Relaxed structures: amorphous Si77K14Mg9 oxide

A learned potential made each cell by melting and quenching, and DFT then relaxed it at 0 K.

A cell of the glass, with its volume free (K6Mg3O64Si29), relaxed in r2SCAN+rVV10:
102
Lattice="11.7429 0 0 0 11.7429 0 0 0 11.7429" pbc="T T T"
Si 0.091 10.444 0.069
O 4.951 10.454 0.09
O 10.476 3.73 0.201
O 10.246 7.691 0.197
Si 2.119 8.404 0.511
O 3.913 2.048 0.585
O 1.571 9.956 0.573
Si 6.561 5.287 0.868
O 3.592 8.544 1.132
O 7.169 6.77 1.203
Si 7.188 8.356 1.199
O 10.819 9.987 1.244
O 4.987 5.296 1.324
O 1.246 7.358 1.321
Si 10.099 8.565 1.539
Si 4.625 9.714 1.545
O 0.969 2.813 1.59
Si 11.349 3.607 1.625
O 7.434 4.166 1.576
K 6.281 1.837 1.839
O 8.561 8.862 1.88
O 11.592 5.237 2.036
Mg 2.823 2.537 2.057
O 5.998 9.042 2.06
Si 0.344 6.684 2.477
O 10.82 7.711 2.717
O 4.115 10.701 2.713
O 10.338 3.137 2.782
Si 4.305 5.195 2.818
Mg 8.773 4.142 2.9
O 3.113 4.178 3.011
O 4.082 1.526 3.364
O 3.813 6.666 3.352
O 5.567 4.703 3.768
Si 4.407 0.078 3.883
O 1.18 6.672 3.86
O 6.716 7.045 4.224
O 6.016 11.604 4.38
O 8.155 4.823 4.527
Si 2.681 7.013 4.47
K 0.573 3.92 4.573
Si 6.708 5.432 4.663
O 7.865 9.511 4.803
O 2.812 8.463 5.088
Si 6.995 8.194 5.294
O 3.575 11.552 5.262
Si 6.696 10.528 5.379
O 5.676 9.215 5.638
K 0.941 10.143 5.638
K 4.169 3.386 5.678
O 2.871 5.987 5.744
O 6.079 5.347 6.172
O 7.486 7.483 6.669
Mg 3.966 8.559 6.676
O 0.558 5.213 6.81
O 7.233 11.042 6.825
Si 3.657 11.642 6.886
K 10.342 6.957 6.995
Si 1.991 5.763 7.111
O 2.639 1.126 7.314
Si 6.319 6.456 7.364
O 5.1 0.446 7.452
O 3.302 10.217 7.46
O 11.341 9.466 7.631
O 5.035 7.306 7.686
O 3.059 4.771 7.912
Si 6.437 11.57 8.142
O 1.903 7.094 8.153
O 7.091 5.609 8.495
O 7.364 0.92 8.898
Si 2.219 1.475 8.857
Si 10.753 9.857 9.017
O 1.706 2.965 9.108
O 0.988 0.497 9.201
O 10.25 11.419 9.234
O 6.028 10.458 9.314
Si 2.663 4.25 9.393
O 9.582 8.812 9.523
Si 1.361 6.87 9.685
O 3.517 1.191 9.814
O 10.745 2.202 9.832
O 8.835 4.028 9.757
O 11.477 6.947 9.756
Si 11.289 0.703 9.945
Si 7.828 5.299 9.878
K 2.995 10.263 9.922
O 3.954 3.738 10.204
O 1.819 5.386 10.168
O 8.846 6.493 10.188
Si 10.057 7.501 10.357
O 0.022 9.713 10.359
Si 7.293 1.262 10.494
O 5.921 2.076 10.693
Si 9.686 3.048 10.728
O 2.121 7.915 10.697
Si 4.301 2.268 10.833
Si 6.326 10.319 10.931
O 6.683 5.133 10.994
O 8.543 1.975 11.2
O 7.222 11.604 11.331
O 7.04 8.946 11.404
O 11.582 0.271 11.508

A cell of the glass, with its volume free (K4Mg4O62Si28), relaxed in r2SCAN+rVV10:
98
Lattice="11.2356 0 0 0 11.2356 0 0 0 11.2356" pbc="T T T"
O 1.34 2.505 0.089
Si 1.261 7.618 0.07
O 5.478 2.489 0.264
Si 9.492 3.372 0.587
O 0.622 8.992 0.598
O 7.552 0.791 0.703
O 7.901 3.349 0.802
O 7.018 9.588 0.843
O 9.535 10.173 0.88
O 0.435 0.343 1.147
Si 6.816 2.152 1.174
Si 6.805 8.024 1.156
O 1.825 6.722 1.319
O 5.299 7.561 1.422
Si 11.045 10.089 1.421
Si 8.069 10.669 1.45
O 10.289 3.334 2.007
K 5.415 4.995 2.147
Mg 4.193 8.934 2.116
O 7.906 7.699 2.306
O 6.396 2.192 2.698
O 9.719 5.86 2.676
O 2.513 9.48 2.681
Si 1.774 6.293 2.893
O 0.87 4.943 3.038
O 11.17 9.793 3.047
O 8.29 10.924 3.021
Si 10.539 4.529 3.071
O 5.509 9.786 3.106
K 2.107 2.296 3.204
O 3.266 5.878 3.424
Si 8.561 6.735 3.386
Si 1.368 9.133 3.707
O 7.385 5.7 3.839
O 1.15 7.502 3.786
Mg 7.23 1.069 4.015
Mg 10.028 11.095 4.334
O 10.105 3.946 4.499
Si 5.72 9.615 4.637
O 9.177 7.509 4.653
O 0.539 0.837 4.787
O 8.99 1.407 4.852
O 5.258 4.835 4.907
Si 3.628 5.17 4.928
O 7.546 3.352 5.073
Si 6.854 4.799 5.07
O 7.078 8.923 5.123
O 2.729 3.932 5.186
O 1.565 9.738 5.215
O 5.797 11.213 5.192
O 3.19 0.67 5.379
Si 9.151 2.904 5.364
O 4.472 8.832 5.386
Si 1.64 0.098 5.645
Si 8.586 8.652 5.68
O 9.497 9.924 5.813
O 3.454 6.427 5.964
Si 4.605 0.555 6.163
O 7.466 5.42 6.46
Si 4.23 7.713 6.539
O 5.258 1.891 6.797
O 9.659 3.093 6.848
K 0.749 4.441 6.784
O 5.709 7.293 7.046
O 8.299 7.875 7.121
O 1.435 0.306 7.278
Si 7.173 6.759 7.357
O 4.394 10.706 7.356
K 9.359 0.558 7.841
O 3.4 8.152 7.871
Mg 8.581 4.2 8.006
Si 5.958 2.141 8.272
O 7.439 2.655 8.334
O 10.023 5.393 8.552
Si 1.762 0.908 8.727
O 2.001 2.533 8.777
O 7.191 6.022 8.807
O 4.955 3.239 8.939
Si 4.509 10.939 8.958
O 5.744 0.731 9.131
O 3.077 0.297 9.442
Si 3.839 8.149 9.436
O 0.473 0.599 9.693
O 4.883 6.964 9.703
O 4.656 9.534 9.741
O 1.037 4.683 9.773
Si 10.817 5.456 9.907
Si 1.968 3.447 10.147
Si 6.287 6.312 10.135
O 2.545 7.995 10.383
Si 4.935 3.621 10.49
O 0.082 6.897 10.48
O 3.371 3.956 10.775
O 5.864 4.908 10.806
O 10.001 2.037 11.026
Si 0.221 1.337 11.131
O 9.935 4.711 11.063
O 7.263 7.164 11.069

A cell of the glass, with its volume free (K6Mg3O64Si29), relaxed in r2SCAN+rVV10:
102
Lattice="11.4161 0 0 0 11.4161 0 0 0 11.4161" pbc="T T T"
O 4.092 9.41 0.046
Si 6.037 6.356 0.13
O 8.52 2.748 0.183
Si 4.774 3.716 0.408
O 6.008 4.772 0.614
O 9.756 9.563 0.639
K 1.192 1.299 0.821
O 0.137 7.978 0.951
K 6.11 10.903 1.015
Si 1.226 6.778 1.106
O 9.906 0.786 1.184
O 10.974 3.431 1.224
O 5.336 7.308 1.215
Si 4.028 8.345 1.198
O 2.715 7.37 1.269
O 4.272 2.855 1.693
Si 9.982 10.686 1.754
Mg 9.121 3.003 2.069
K 8.931 7.422 2.095
O 0.747 5.748 2.239
Si 0.346 4.171 2.384
O 1.772 3.332 2.518
O 0.036 10.58 2.474
O 8.604 4.837 2.591
O 4.186 9.102 2.657
O 8.791 10.538 2.853
Si 3.316 3.291 2.973
O 3.849 4.77 3.296
O 10.811 4.124 3.706
O 8.724 1.963 3.794
Si 9.376 4.899 3.985
O 3.413 2.148 4.143
Si 4.593 8.629 4.147
Si 0.447 10.524 4.056
O 2.311 6.851 4.167
O 4.88 7.025 4.195
O 1.655 0.159 4.262
Si 3.652 5.93 4.411
O 9.625 6.421 4.455
O 0.877 9.034 4.491
Si 9.023 10.334 4.461
O 8.836 8.748 4.601
O 5.868 9.526 4.571
O 10.5 10.873 4.87
Si 2.185 1.494 5.027
O 1.024 2.575 5.138
O 8.554 4.159 5.195
Si 2.006 8.105 5.171
O 3.405 8.975 5.215
Si 8.715 2.517 5.284
O 7.887 10.98 5.391
Si 9.048 7.45 5.575
O 3.648 5.26 5.843
Si 6.501 10.26 5.857
O 7.532 6.965 6.033
O 10.059 2.291 6.201
K 6.159 4.607 6.224
O 11.256 4.734 6.222
O 7.427 2.14 6.286
Si 0.018 3.194 6.287
O 5.627 0.119 6.378
O 2.588 1.074 6.562
O 1.74 7.527 6.651
O 10.031 7.711 6.761
Mg 0.013 6.448 6.955
O 6.749 9.23 7.072
Si 6.508 1.209 7.217
Mg 3.392 6.529 7.232
Si 6.702 7.6 7.302
O 5.211 7.093 7.419
O 0.798 2.73 7.696
Si 1.823 1.528 7.934
O 5.485 2.201 8.003
O 7.316 0.32 8.296
O 0.965 0.276 8.567
O 7.631 7.188 8.597
O 0.212 5.807 8.725
O 9.727 10.769 8.729
O 4.171 4.311 8.754
O 3.016 1.89 9.01
Si 4.42 2.721 9.084
O 2.754 6.445 9.212
K 2.969 9.561 9.176
Si 8.2 10.865 9.314
Si 11.045 11.395 9.46
Si 1.115 6.595 9.706
O 7.602 9.439 9.808
Si 3.874 5.465 9.882
Si 8.159 7.9 9.938
O 0.821 8.164 9.955
O 10.526 1.386 10.159
O 5.169 6.372 10.166
O 9.748 7.921 10.23
K 10.105 4.48 10.338
O 5.022 2.628 10.609
O 0.114 10.357 10.603
O 8.178 0.299 10.698
Si 10.976 8.787 11.014
Si 9.243 1.413 11.228
O 3.531 4.64 11.248
O 1.131 5.876 11.163
O 7.494 7.011 11.182

A cell of the glass, with its volume free (K4Mg4O62Si28), relaxed in r2SCAN+rVV10:
98
Lattice="11.0319 0 0 0 11.0319 0 0 0 11.0319" pbc="T T T"
Si 8.696 6.219 0.072
Si 3.61 0.079 0.523
O 5.071 10.476 0.524
K 7.051 1.398 0.631
O 7.243 5.591 0.579
O 10.522 0.486 0.678
O 3.522 1.701 0.695
Mg 6.708 9.224 0.88
Si 2.755 3.068 1.059
O 8.52 9.92 1.091
O 1.16 3.032 1.367
O 9.355 6.948 1.37
O 2.152 7.955 1.461
O 2.48 10.546 1.515
Si 9.917 10.354 1.672
O 6.106 3.756 2.041
O 0.137 9.362 2.034
Si 6.825 5.218 2.129
Si 1.746 9.314 2.297
O 9.714 2.628 2.449
O 3.499 3.699 2.362
Si 0.097 3.435 2.529
O 10.863 5.042 2.534
O 6.598 8.524 2.607
Si 9.591 6.04 2.695
O 8.245 5.143 2.927
O 5.761 6.154 2.89
O 9.844 0.072 3.148
Si 4.911 3.292 3.082
O 7.57 1.305 3.332
O 5.064 1.71 3.288
Si 9.156 1.478 3.496
Si 6.062 7.59 3.73
O 2.267 9.175 3.782
K 2.771 6.371 3.891
O 0.781 3.064 3.956
O 9.78 6.994 3.975
Si 6.204 0.935 4.216
O 5.749 10.502 4.448
O 5.057 4.038 4.487
O 4.818 7.923 4.707
Mg 3.966 9.801 4.693
O 7.198 7.128 4.901
O 9.682 1.877 4.981
Si 8.774 7.276 5.222
Si 0.007 2.712 5.347
K 0.411 10.246 5.267
O 3.063 0.307 5.53
O 6.517 1.728 5.6
O 9.126 8.783 5.71
O 3.176 3.045 5.975
Si 4.382 4.13 5.988
O 10.599 4.09 6.055
O 0.948 1.758 6.224
O 7.947 3.933 6.157
O 3.996 5.634 6.23
Si 2.605 1.571 6.339
O 9.165 6.257 6.419
Mg 5.314 7.052 6.544
Si 6.89 2.823 6.693
Si 9.25 4.682 6.743
O 5.507 3.59 7.071
Si 8.836 9.296 7.227
O 8.492 10.868 7.171
O 4.198 8.187 7.749
O 7.573 8.556 7.847
O 2.817 1.378 7.961
O 7.533 2.145 8.023
O 1.521 7.539 7.983
O 10.204 8.947 8.033
O 1.493 10.087 8.082
O 6.309 6.392 8.2
O 9.364 4.424 8.325
Si 7.752 0.571 8.451
Si 3.094 7.325 8.498
Si 0.657 8.783 8.59
O 3.103 5.691 8.831
Si 2.03 0.348 8.899
O 6.392 0.001 9.009
Si 7.057 7.53 9.023
O 0.801 4.225 9.234
O 0.711 1.007 9.532
Mg 5.019 9.714 9.467
O 8.972 0.477 9.564
Si 10.256 4.094 9.618
K 5.496 4.421 9.58
O 8.449 7.069 9.789
Si 2.062 5.001 9.876
O 3.145 7.963 10.042
O 3.139 10.83 9.974
O 6.238 8.342 10.158
O 0.657 8.622 10.226
Si 10.297 1.099 10.253
O 9.939 2.67 10.274
O 2.98 3.998 10.773
O 9.778 5.076 10.79
O 1.432 6.135 10.843
Si 1.814 7.701 10.953

A cell of the glass, with its volume free (K6Mg3O64Si29), relaxed in r2SCAN+rVV10:
102
Lattice="11.532 0 0 0 11.532 0 0 0 11.532" pbc="T T T"
Si 5.487 8.518 0.113
O 6.16 9.966 0.086
O 7.616 0.524 0.215
O 10.846 9.346 0.253
O 4.051 0.884 0.395
O 3.493 3.426 0.581
O 0.488 4.739 0.614
O 4.878 5.566 0.58
O 5.989 2.813 0.743
O 6.613 7.445 0.675
Si 8.911 1.303 0.785
K 10.196 6.644 0.895
Mg 0.771 10.419 0.936
O 8.576 2.904 0.972
Si 4.502 2.264 1.077
O 4.213 8.469 1.124
O 1.48 0.778 1.197
Si 5.998 6.187 1.514
Si 7.195 3.409 1.64
O 7.126 5.036 1.816
O 9.244 0.778 2.286
K 1.173 3.215 2.377
O 1.53 9.648 2.47
O 4.451 2.125 2.726
Si 4.063 7.958 2.655
O 5.245 6.804 2.837
O 11.334 7.576 3.032
O 7.033 2.695 3.102
O 2.607 7.379 3.072
Si 1.261 8.343 3.294
K 2.562 0.139 3.579
O 4.387 9.292 3.56
Si 9.412 0.418 3.831
Si 5.67 2.177 3.819
O 10.921 11.319 4.073
O 5.816 0.694 4.431
O 8.162 11.092 4.411
Si 10.971 7.66 4.688
O 0.88 8.538 4.908
O 9.697 1.585 5.002
O 5.386 3.192 5.012
O 11.379 6.123 5.163
Si 4.581 9.379 5.158
O 9.608 8.126 5.279
Si 6.821 11.291 5.298
O 0.813 1.748 5.37
Si 11.076 0.711 5.461
O 2.821 3.329 5.474
O 6.114 9.834 5.472
O 4.439 5.457 5.736
O 4.168 7.949 5.725
O 3.608 10.505 5.827
Si 4.285 3.87 5.968
Si 1.513 2.88 6.327
K 7.509 6.559 6.326
Si 0.604 5.771 6.528
O 0.525 4.14 6.571
O 2.14 6.285 6.602
Si 3.709 6.646 6.559
O 7.148 0.377 6.774
O 10.997 11.381 6.761
K 8.735 9.621 7.342
Si 3.7 10.819 7.447
K 8.885 3.02 7.479
O 4.464 3.529 7.506
O 4.757 0.472 7.639
O 11.316 6.465 7.742
O 1.91 2.294 7.755
O 6.862 4.689 7.997
O 4.283 6.868 8.049
Mg 0.511 10.421 7.994
O 6.671 8.232 8.103
O 2.299 11 8.148
Si 6.289 0.713 8.174
O 4.225 9.449 8.215
Si 5.737 3.746 8.539
Si 5.207 8.132 8.59
O 6.364 2.222 8.682
O 1.108 8.624 8.719
O 8.766 0.942 9.01
Si 0.051 7.442 9.015
O 11.308 1.745 9.071
Si 1.236 2.424 9.231
O 10.179 8.217 9.404
O 6.48 11.178 9.373
O 10.776 10.77 9.538
O 0.984 3.973 9.584
Mg 2.675 9.451 9.566
Si 10.154 0.802 9.689
O 4.956 4.106 9.939
O 4.844 8.131 10.209
O 2.176 1.65 10.267
O 0.43 6.507 10.256
Si 10.09 9.515 10.417
O 8.514 9.869 10.501
O 2.73 5.475 10.689
Si 1.126 5.108 10.77
Si 7.233 10.826 10.757
O 2.266 10.579 11.039
Si 4.02 4.642 11.12
O 10.16 1.052 11.336
Si 2.469 0.596 11.478

A cell of the glass, with its volume free (K6Mg3O64Si29), relaxed in r2SCAN+rVV10:
102
Lattice="11.4974 0 0 0 11.4974 0 0 0 11.4974" pbc="T T T"
K 0.329 0.826 0.048
O 10.263 4.399 0.02
O 1.974 5.436 0.04
O 6.769 1.87 0.247
O 1.938 2.724 0.428
O 10.61 9.417 0.536
O 7.348 4.941 0.58
O 5.656 6.822 1.111
O 10.069 2.216 1.484
Si 10.422 3.833 1.551
Si 6.699 1.691 1.839
K 7.192 9.548 1.981
Si 10.722 9.794 2.103
O 5.46 0.707 2.191
Si 7.608 4.537 2.151
O 0.288 4.15 2.268
O 10.107 11.24 2.33
O 7.963 0.874 2.414
Mg 1.619 2.718 2.371
O 9.173 4.447 2.416
O 6.756 3.185 2.487
O 0.807 9.803 2.494
O 0.949 0.959 2.719
Si 9.567 1.235 2.705
Si 5.581 6.364 2.696
K 1.311 6.561 2.734
O 9.715 8.727 2.812
O 3.188 11.075 2.857
O 3.385 2.838 3.076
O 4.51 5.247 3.074
O 7.036 5.748 3.065
Si 1.585 11.114 3.208
Si 4.628 0.033 3.413
O 5.332 7.753 3.409
Si 3.788 4.064 3.958
O 5.371 10.171 3.952
O 9.69 1.796 4.167
Si 9.39 8.5 4.416
O 2.504 4.897 4.506
Si 4.909 8.728 4.63
O 4.772 0.992 4.688
O 9.446 6.9 4.653
O 3.253 8.699 4.664
O 1.499 10.743 4.801
O 8.093 9.2 4.995
O 10.736 9.151 5.082
O 4.645 3.541 5.314
O 0.332 5.915 5.256
K 7.874 0.401 5.48
O 0.595 3.242 5.535
Si 1.31 4.632 5.587
Si 2.314 9.61 5.61
Mg 10.204 2.956 5.664
Si 10.309 6.144 5.822
Si 4.547 2.022 5.896
O 5.5 8.27 6.015
O 9.61 4.797 6.239
O 1.347 8.692 6.535
O 3.132 1.631 6.62
Si 11.22 8.779 6.574
O 3.28 10.416 6.628
Mg 7.176 8.912 6.751
O 5.717 1.678 7.004
O 2.056 4.942 7.014
O 10.542 7.36 6.977
K 7.218 4.679 7.131
O 9.22 2.072 7.161
O 6.423 10.597 7.403
Si 2.956 0.266 7.489
O 10.818 10.061 7.503
O 1.481 0.136 8.108
Si 5.741 0.359 8.057
O 7.762 7.779 8.264
O 4.333 4.671 8.415
Si 2.707 4.934 8.434
K 4.481 8.332 8.415
O 4.167 0.197 8.565
Si 0.044 11.046 8.559
Si 9.719 2.123 8.657
O 10.652 0.804 9.016
O 10.53 3.49 9.027
O 2.496 6.425 9.166
O 6.477 0.747 9.435
O 2.113 3.836 9.478
O 8.991 5.689 9.494
Si 8.595 7.303 9.524
O 6.312 3.368 9.581
O 0.048 5.768 9.684
Si 5.128 4.43 9.827
O 9.956 8.174 9.838
O 8.608 2.128 9.86
Si 10.289 4.792 9.949
O 0.314 10.123 9.875
O 5.801 5.878 10.135
Si 7.046 2.039 10.179
Si 1.36 6.379 10.359
Si 11.17 8.841 10.643
O 0.937 7.838 10.934
O 4.161 4 11.039
O 7.704 7.419 10.954
Si 2.511 3.901 11.088
Si 6.666 6.275 11.449
